Crystal record: Sc4FeCo (I422)

This crystal was modelled from Sc4RuCo (I422; itself a constructed crystal) by replacing Ru by Fe.

How was it computed?
r2SCAN: meta-GGA DFT (our DFT code), gave the structure
HSE06: hybrid DFT (our DFT code), relaxed for itself
PBEsol: plane-wave DFT (our DFT code), relaxed for itself
PET-OMat-S: machine-learned potential, relaxed for itself

Computing times, on virtual CPUs of a shared AMD EPYC server
Method | k-points | One run
r2SCAN (our DFT code) | 8×8×8 | 95 s on 1 CPU
r2SCAN (VASP) | 8×8×8 | not given
PBEsol (our DFT code) | 8×8×8 | 56 s on 1 CPU
OFR2 (VASP) | 8×8×8 | not given
HSE06 (our DFT code) | 8×8×8 | 1.7 min on 8 CPUs
HISS (our DFT code) | 8×8×8 | 2.3 min on 8 CPUs
PET-OMat-S | n/a | under 1 s on 1 CPU
One run is the wall time to compute the 6-atom cell from scratch, at fixed geometry with those k-points, plus any analysis of its bands, orbitals and charges, which differs between methods.

The properties listed below are for a state with no moment on Co or Fe. HSE06 tends to make a metal's bands too wide and its moments too large, so a GGA is often nearer to measurement. The density of states is a broadened average over interpolated bands, and can be 20% or more from the value at the Fermi level itself.

Where are the atoms?
The crystal is tetragonal (I422). Its primitive cell in POSCAR format:
Sc4FeCo
1.0
-3.1216 3.1216 2.8391
3.1216 -3.1216 2.8391
3.1216 3.1216 -2.8391
Sc Co Fe
4 1 1
Direct
0.9289 0.4289 0.8578
0.4289 0.5711 0.5
0.5711 0.0711 0.1422
0.0711 0.9289 0.5
0 0 0
0.5 0.5 0

What is known of its stability?
At 0 K, PET-OMat-S finds no imaginary vibration in a supercell of 48 atoms.

What does the calculation predict?
Property | r2SCAN | HSE06 | PBEsol | PET-OMat-S
Formation energy (eV/atom) | −0.018 | 0.151 | −0.178 | −0.171
Volume per atom (Å³) | 18.44 | 18.49 | 17.83 | 18.67
Bulk modulus (GPa) | n/a | n/a | n/a | 80
Density of states within 0.4 eV of E_F (states/eV per atom) | 1.05 | 0.72 | 1.16 | n/a

It has no band gap in r2SCAN. It has none in HSE06 or HISS either. SCAN in the program GPAW has no result, as it didn't converge within the allowed steps.